Relaxed structures from a DFT study of the reaction GeH3C4H9(g) → GeH2C4H9* + H* (dissociative adsorption) at two bonded surface atoms (bare Ge and bare Ge) on otherwise H-covered Ge(110)

They can include metastable forms and reference structures, such as a clean host or a free molecule. Learned potentials proposed many of the starting structures, and made any amorphous part.

A slab (Ge60H22), relaxed in r2SCAN+rVV10 with the first 24 atoms held:
82
Lattice="12.0007 0 0 0 11.3144 0 0 0 30" pbc="T T F"
H 0 0.889 6
H 4 0.889 6
H 8.001 0.889 6
H 2 3.354 6
H 6 3.354 6
H 10.001 3.354 6
H 0 6.546 6
H 4 6.546 6
H 8.001 6.546 6
H 2 9.011 6
H 6 9.011 6
H 10.001 9.011 6
Ge 0 0 7.257
Ge 4 0 7.257
Ge 8.001 0 7.257
Ge 2 4.243 7.257
Ge 6 4.243 7.257
Ge 10.001 4.243 7.257
Ge 0 5.657 7.257
Ge 4 5.657 7.257
Ge 8.001 5.657 7.257
Ge 2 9.9 7.257
Ge 6 9.9 7.257
Ge 10.001 9.9 7.257
Ge 4.007 1.415 9.235
Ge 7.991 1.411 9.241
Ge 11.997 1.415 9.235
Ge 1.999 2.816 9.227
Ge 6 2.835 9.238
Ge 9.996 2.826 9.238
Ge 0.002 7.079 9.229
Ge 4.003 7.074 9.243
Ge 8.003 7.074 9.237
Ge 2.004 8.486 9.236
Ge 6.003 8.485 9.239
Ge 10.001 8.491 9.239
Ge 0.012 0.01 11.234
Ge 4.012 0.001 11.227
Ge 7.989 0.002 11.243
Ge 6 4.246 11.231
Ge 9.997 4.249 11.223
Ge 2.007 4.257 11.204
Ge 7.997 5.666 11.231
Ge 11.999 5.665 11.218
Ge 2.011 9.905 11.224
Ge 5.991 9.874 11.247
Ge 10.001 9.918 11.225
Ge 4.003 5.668 11.25
Ge 0.004 1.433 13.229
Ge 4.04 1.419 13.215
Ge 7.995 1.43 13.23
Ge 2.035 2.823 13.222
Ge 10.007 2.837 13.215
Ge 6.012 2.869 13.244
Ge 7.996 7.066 13.235
Ge 11.986 7.119 13.18
Ge 2.005 8.493 13.217
Ge 9.971 8.509 13.215
Ge 3.941 6.995 13.314
Ge 5.968 8.445 13.252
Ge 2.233 4.626 14.846
Ge 0.052 5.659 15.144
Ge 5.943 4.327 15.2
Ge 10.041 4.272 15.177
Ge 8.015 5.626 15.199
Ge 1.998 9.924 15.188
Ge 5.995 9.908 15.203
Ge 9.997 9.929 15.192
Ge 0.001 11.309 15.192
Ge 4.002 11.303 15.188
Ge 7.992 11.305 15.194
Ge 4.097 5.952 15.658
H 0.003 0.897 16.443
H 3.995 0.901 16.431
H 6.059 3.377 16.415
H 10.081 3.385 16.436
H 8.05 6.546 16.436
H 0.098 6.57 16.386
H 1.998 9.031 16.442
H 10.006 9.027 16.441
H 7.983 0.877 16.454
H 6.001 9.04 16.474

A slab (C4Ge61H34), relaxed in r2SCAN+rVV10 with the first 24 atoms held:
99
Lattice="12.0007 0 0 0 11.3144 0 0 0 30" pbc="T T F"
H 0 0.889 6
H 4 0.889 6
H 8.001 0.889 6
H 2 3.354 6
H 6 3.354 6
H 10.001 3.354 6
H 0 6.546 6
H 4 6.546 6
H 8.001 6.546 6
H 2 9.011 6
H 6 9.011 6
H 10.001 9.011 6
Ge 0 0 7.257
Ge 4 0 7.257
Ge 8.001 0 7.257
Ge 2 4.243 7.257
Ge 6 4.243 7.257
Ge 10.001 4.243 7.257
Ge 0 5.657 7.257
Ge 4 5.657 7.257
Ge 8.001 5.657 7.257
Ge 2 9.9 7.257
Ge 6 9.9 7.257
Ge 10.001 9.9 7.257
Ge 4.006 1.415 9.236
Ge 7.995 1.413 9.239
Ge 11.999 1.415 9.237
Ge 2.001 2.82 9.23
Ge 6 2.832 9.237
Ge 9.998 2.825 9.237
Ge 0.002 7.078 9.228
Ge 4.002 7.07 9.244
Ge 8.001 7.073 9.237
Ge 2.005 8.485 9.237
Ge 6 8.484 9.237
Ge 10 8.488 9.237
Ge 0.009 0.001 11.231
Ge 7.991 0.001 11.236
Ge 5.997 4.243 11.229
Ge 9.997 4.247 11.224
Ge 2.01 4.258 11.209
Ge 7.995 5.661 11.231
Ge 11.999 5.66 11.214
Ge 2.01 9.898 11.231
Ge 5.996 9.882 11.24
Ge 9.998 9.911 11.225
Ge 4.007 11.313 11.227
Ge 4.008 5.674 11.255
Ge 4.029 1.418 13.217
Ge 7.988 1.424 13.226
Ge 11.998 1.422 13.226
Ge 2.018 2.814 13.203
Ge 9.998 2.826 13.213
Ge 6.004 2.865 13.243
Ge -0.001 7.108 13.178
Ge 7.995 7.066 13.232
Ge 2.028 8.478 13.219
Ge 5.974 8.455 13.234
Ge 9.982 8.493 13.212
Ge 3.983 6.995 13.323
Ge 2.18 4.55 14.927
Ge 0.004 5.655 15.137
Ge 5.918 4.322 15.199
Ge 10.009 4.26 15.177
Ge 7.988 5.622 15.197
Ge 1.999 9.912 15.191
Ge 6 9.905 15.195
Ge 9.994 9.916 15.187
Ge 4.002 11.296 15.188
Ge 7.994 11.301 15.192
Ge 11.998 11.295 15.189
Ge 4.083 5.959 15.625
H 4.004 0.887 16.44
H 11.982 0.877 16.445
H 1.913 3.275 16.351
H 6.041 3.37 16.415
H 10.063 3.377 16.442
H 8.034 6.536 16.44
H 0.024 6.574 16.374
H 10.005 9.02 16.442
H 7.997 0.873 16.453
H 1.996 9.024 16.453
H 5.998 9.03 16.464
H 1.945 6.261 17.746
Ge 2.21 3.17 17.915
H 3.724 3.276 18.009
H 1.73 1.764 18.263
H 0.187 4.537 18.37
C 1.185 4.56 18.821
C 1.757 5.982 18.79
H 11.793 6.919 18.808
H 3.845 5.434 19.122
H 1.108 7.986 19.311
C 0.734 6.961 19.36
C 3.078 6.084 19.545
H 3.461 7.105 19.507
H 1.064 4.224 19.858
H 0.521 6.729 20.407
H 2.942 5.813 20.597

A slab (C4Ge61H34), relaxed in r2SCAN+rVV10 with the first 24 atoms held:
99
Lattice="12.0007 0 0 0 11.3144 0 0 0 30" pbc="T T F"
H 0 0.889 6
H 4 0.889 6
H 8.001 0.889 6
H 2 3.354 6
H 6 3.354 6
H 10.001 3.354 6
H 0 6.546 6
H 4 6.546 6
H 8.001 6.546 6
H 2 9.011 6
H 6 9.011 6
H 10.001 9.011 6
Ge 0 0 7.257
Ge 4 0 7.257
Ge 8.001 0 7.257
Ge 2 4.243 7.257
Ge 6 4.243 7.257
Ge 10.001 4.243 7.257
Ge 0 5.657 7.257
Ge 4 5.657 7.257
Ge 8.001 5.657 7.257
Ge 2 9.9 7.257
Ge 6 9.9 7.257
Ge 10.001 9.9 7.257
Ge 4.004 1.414 9.236
Ge 7.993 1.412 9.24
Ge 11.998 1.413 9.237
Ge 1.999 2.819 9.23
Ge 5.999 2.832 9.237
Ge 9.997 2.825 9.236
Ge 0.001 7.076 9.231
Ge 4 7.07 9.244
Ge 8 7.072 9.237
Ge 2.003 8.485 9.237
Ge 5.999 8.483 9.236
Ge 9.999 8.487 9.237
Ge 0.007 0 11.231
Ge 7.989 -0.001 11.236
Ge 5.995 4.242 11.23
Ge 9.997 4.245 11.223
Ge 2.007 4.254 11.209
Ge -0.001 5.66 11.219
Ge 7.995 5.657 11.228
Ge 2.007 9.896 11.232
Ge 5.994 9.879 11.241
Ge 9.996 9.908 11.227
Ge 4.005 11.31 11.225
Ge 4.003 5.669 11.253
Ge 4.027 1.416 13.212
Ge 7.987 1.423 13.226
Ge 11.997 1.423 13.224
Ge 2.017 2.815 13.209
Ge 9.997 2.827 13.213
Ge 6.002 2.861 13.243
Ge 7.992 7.055 13.231
Ge 11.998 7.104 13.189
Ge 5.97 8.441 13.229
Ge 2.021 8.482 13.227
Ge 9.978 8.486 13.21
Ge 3.969 6.99 13.32
Ge 2.178 4.542 14.941
Ge 5.913 4.317 15.2
Ge 10.01 4.258 15.179
Ge 7.986 5.614 15.198
Ge 0.008 5.652 15.151
Ge 2.001 9.922 15.199
Ge 6.002 9.892 15.185
Ge 9.992 9.911 15.182
Ge 4.014 11.293 15.18
Ge 7.992 11.293 15.187
Ge 11.991 11.295 15.185
Ge 4.076 5.953 15.624
H 4.053 0.886 16.427
H 11.954 0.879 16.44
H 1.948 3.263 16.388
H 6.023 3.366 16.42
H 10.056 3.366 16.438
H 8.028 6.532 16.438
H 0.034 6.568 16.391
H 10.002 9.018 16.439
H 7.988 0.86 16.452
H 1.999 9.035 16.461
H 5.997 9.024 16.458
Ge 1.856 2.876 17.932
H 2.113 1.376 17.953
H 3.878 4.337 18.165
H 2.489 6.517 18.212
H 0.411 3.184 18.312
H 0.99 5.617 18.461
C 3.187 3.916 18.905
C 1.846 6.063 18.972
H 3.763 3.203 19.501
H 1.464 6.862 19.611
C 2.626 5.037 19.787
H 4.471 6.164 19.833
H 1.946 4.59 20.523
C 3.769 5.714 20.54
H 4.321 5 21.155
H 3.395 6.506 21.192

A slab (C4Ge61H34), relaxed in r2SCAN+rVV10 with the first 24 atoms held:
99
Lattice="12.0007 0 0 0 11.3144 0 0 0 30" pbc="T T F"
H 0 0.889 6
H 4 0.889 6
H 8.001 0.889 6
H 2 3.354 6
H 6 3.354 6
H 10.001 3.354 6
H 0 6.546 6
H 4 6.546 6
H 8.001 6.546 6
H 2 9.011 6
H 6 9.011 6
H 10.001 9.011 6
Ge 0 0 7.257
Ge 4 0 7.257
Ge 8.001 0 7.257
Ge 2 4.243 7.257
Ge 6 4.243 7.257
Ge 10.001 4.243 7.257
Ge 0 5.657 7.257
Ge 4 5.657 7.257
Ge 8.001 5.657 7.257
Ge 2 9.9 7.257
Ge 6 9.9 7.257
Ge 10.001 9.9 7.257
Ge 0 1.415 9.237
Ge 4.005 1.415 9.236
Ge 7.994 1.412 9.239
Ge 2.001 2.821 9.232
Ge 6 2.832 9.237
Ge 9.998 2.824 9.233
Ge 0.003 7.078 9.23
Ge 4.002 7.069 9.246
Ge 8.001 7.074 9.235
Ge 2.005 8.485 9.236
Ge 6 8.483 9.236
Ge 10.001 8.487 9.237
Ge 0.01 0 11.231
Ge 7.991 -0.001 11.236
Ge 5.997 4.245 11.228
Ge 9.997 4.249 11.214
Ge 2.011 4.258 11.212
Ge -0.001 5.661 11.218
Ge 7.996 5.664 11.228
Ge 2.009 9.896 11.232
Ge 5.995 9.881 11.239
Ge 10 9.911 11.225
Ge 4.007 11.311 11.226
Ge 4.007 5.675 11.261
Ge 4.033 1.416 13.215
Ge 7.989 1.428 13.222
Ge 11.995 1.423 13.224
Ge 2.019 2.807 13.203
Ge 9.998 2.831 13.2
Ge 6.005 2.867 13.24
Ge 7.997 7.072 13.226
Ge 11.998 7.102 13.191
Ge 2.025 8.476 13.222
Ge 5.973 8.455 13.233
Ge 9.985 8.497 13.214
Ge 3.981 6.995 13.334
Ge 2.176 4.535 14.93
Ge 5.922 4.327 15.195
Ge 9.997 4.257 15.165
Ge 0.005 5.642 15.153
Ge 7.987 5.63 15.186
Ge 1.998 9.915 15.189
Ge 6.005 9.905 15.192
Ge 9.996 9.923 15.189
Ge 0 11.303 15.192
Ge 4.006 11.292 15.182
Ge 7.996 11.306 15.19
Ge 4.071 5.949 15.637
H 4.009 0.878 16.436
H 11.996 0.888 16.448
H 1.88 3.286 16.414
H 10.012 3.345 16.406
H 6.076 3.369 16.402
H 8.038 6.54 16.432
H 0.049 6.553 16.399
H 10.003 9.027 16.444
H 7.995 0.878 16.452
H 1.996 9.033 16.453
H 6.006 9.032 16.461
H 3.998 3.163 17.668
Ge 2.494 3.209 17.886
H 11.212 4.948 18.237
H 1.724 5.575 18.22
H 11.637 3.236 18.314
H 1.964 1.88 18.421
C 11.456 4.128 18.919
C 1.901 4.751 18.92
H 10.575 3.934 19.534
H 2.751 5.049 19.54
C 0.659 4.497 19.778
H 0.135 6.585 19.991
H 0.872 3.657 20.452
C 0.354 5.726 20.631
H 11.487 5.555 21.271
H 1.2 5.99 21.268
